Relaxed structures from a DFT study of gaseous SnCl2I; name: dichloroiodotin

They can include metastable forms and fragments. An ion may have rearranged or come apart. Learned potentials proposed many of the starting structures.

The neutral form of SnCl2I (2 Cl, 1 I and 1 Sn atoms, doublet), relaxed in ωB97X-D3(BJ):
4
pbc="F F F"
Sn -0.52 -0.017 -0.407
Cl 1.235 -1.186 -1.377
Cl 0.24 2.169 -0.238
I -0.954 -0.966 2.021

The cation of SnCl2I (2 Cl, 1 I and 1 Sn atoms, charge +1, singlet), relaxed in ωB97X-D3(BJ):
4
pbc="F F F"
Sn 0.016 0.011 -0.016
Cl 1.471 -1.078 -1.306
Cl -0.105 2.196 -0.432
I -1.382 -1.13 1.754

The anion of SnCl2I (2 Cl, 1 I and 1 Sn atoms, charge -1, singlet), relaxed in ωB97X-D3(BJ):
4
pbc="F F F"
Sn 0.856 0.12 0.457
Cl 0.806 -1.213 -1.595
Cl -0.238 2.095 -0.487
I -1.424 -1.002 1.625
